Relaxed crystal structures

CeMo2P2 (I4/mmm), relaxed in PBE:
{"group": "I4/mmm", "cell": {"a": 4.032, "c": 11.024}, "sites": [["Ce", "2a", 0, 0, 0], ["Mo", "4d", 0, 0.5, 0.25], ["P", "4e", 0, 0, 0.3747]]}
